Relaxed crystal structures

Sr2BeSi2O7 (P-421m), relaxed in r2SCAN:
{"group": "P-42_1m", "cell": {"a": 7.578, "c": 5.228}, "sites": [["Sr", "4e", 0.3355, 0.1645, 0.5101], ["Be", "2a", 0, 0, 0], ["Si", "4e", 0.1455, 0.3545, 0.9646], ["O", "2c", 0.5, 0, 0.1512], ["O", "4e", 0.1397, 0.3603, 0.2707], ["O", "8f", 0.0827, 0.1694, 0.8319]]}

Sr2SiB2O7 (P-421m), relaxed in r2SCAN:
{"group": "P-42_1m", "cell": {"a": 7.243, "c": 5.093}, "sites": [["Sr", "4e", 0.3378, 0.1622, 0.5103], ["Si", "2a", 0, 0, 0], ["B", "4e", 0.1306, 0.3694, 0.9686], ["O", "2c", 0.5, 0, 0.1443], ["O", "4e", 0.1436, 0.3564, 0.2372], ["O", "8f", 0.0756, 0.1776, 0.8274]]}

SrBeSiO4 (P4122), relaxed in r2SCAN:
{"group": "P4_122", "cell": {"a": 3.88, "c": 21.396}, "sites": [["Sr", "4c", 0.277, 0.277, 0.375], ["Si", "4a", 0, 0.4444, 0], ["Be", "4b", 0.5, -0.0381, 0], ["O", "8d", 0.25, 0.2078, 0.0444], ["O", "8d", 0.7578, 0.6998, 0.0434]]}

Sr2Al2SiO7 (P-421m), relaxed in r2SCAN:
{"group": "P-42_1m", "cell": {"a": 7.756, "c": 5.356}, "sites": [["Sr", "4e", 0.342, 0.158, 0.5115], ["Si", "2a", 0, 0, 0], ["Al", "4e", 0.1428, 0.3572, 0.9762], ["O", "2c", 0.5, 0, 0.1655], ["O", "4e", 0.1444, 0.3556, 0.2956], ["O", "8f", 0.0857, 0.1548, 0.8322]]}

Ba2BeSi2O7 (P-421m), relaxed in r2SCAN:
{"group": "P-42_1m", "cell": {"a": 7.732, "c": 5.573}, "sites": [["Ba", "4e", 0.3346, 0.1654, 0.5109], ["Be", "2a", 0, 0, 0], ["Si", "4e", 0.1442, 0.3558, 0.9685], ["O", "2c", 0.5, 0, 0.1343], ["O", "4e", 0.1409, 0.3591, 0.2559], ["O", "8f", 0.0812, 0.1728, 0.8465]]}

NaLiSrSiO4 (I-4), relaxed in r2SCAN:
{"group": "I-4", "cell": {"a": 5.347, "c": 6.671}, "sites": [["Si", "2a", 0, 0, 0], ["Sr", "2b", 0, 0, 0.5], ["Li", "2c", 0, 0.5, 0.25], ["Na", "2d", 0, 0.5, 0.75], ["O", "8g", 0.157, 0.2003, 0.1382]]}

Li2SrHfO4 (I-42m), relaxed in r2SCAN:
{"group": "I-42m", "cell": {"a": 5.422, "c": 6.881}, "sites": [["Li", "4d", 0, 0.5, 0.25], ["Sr", "2a", 0, 0, 0], ["Hf", "2b", 0, 0, 0.5], ["O", "8i", 0.209, 0.209, 0.3358]]}

Sr2BeSi2O7 (C2/c), relaxed in r2SCAN:
{"group": "C2/c", "cell": {"a": 7.888, "b": 10.283, "c": 7.876, "beta": 111.27}, "sites": [["Sr", "8f", 0.225, 0.0382, 0.9753], ["Be", "4e", 0, 0.2571, 0.25], ["Si", "8f", 0.118, 0.2775, 0.6301], ["O", "4e", 0, 0.6586, 0.25], ["O", "8f", 0.3215, 0.3362, 0.7295], ["O", "8f", 0.1043, 0.1224, 0.6353], ["O", "8f", 0.0281, 0.3469, 0.4319]]}

Sr2BeSi2O7 (P42/mnm), relaxed in r2SCAN:
{"group": "P4_2/mnm", "cell": {"a": 7.537, "c": 10.643}, "sites": [["Sr", "4f", 0.3456, 0.3456, 0], ["Sr", "4g", 0.1822, 0.8178, 0], ["Be", "4d", 0, 0.5, 0.25], ["Si", "8j", 0.1444, 0.1444, 0.2216], ["O", "4e", 0, 0, 0.1584], ["O", "8j", 0.1352, 0.1352, 0.3707], ["O", "16k", 0.0805, 0.3329, 0.1607]]}
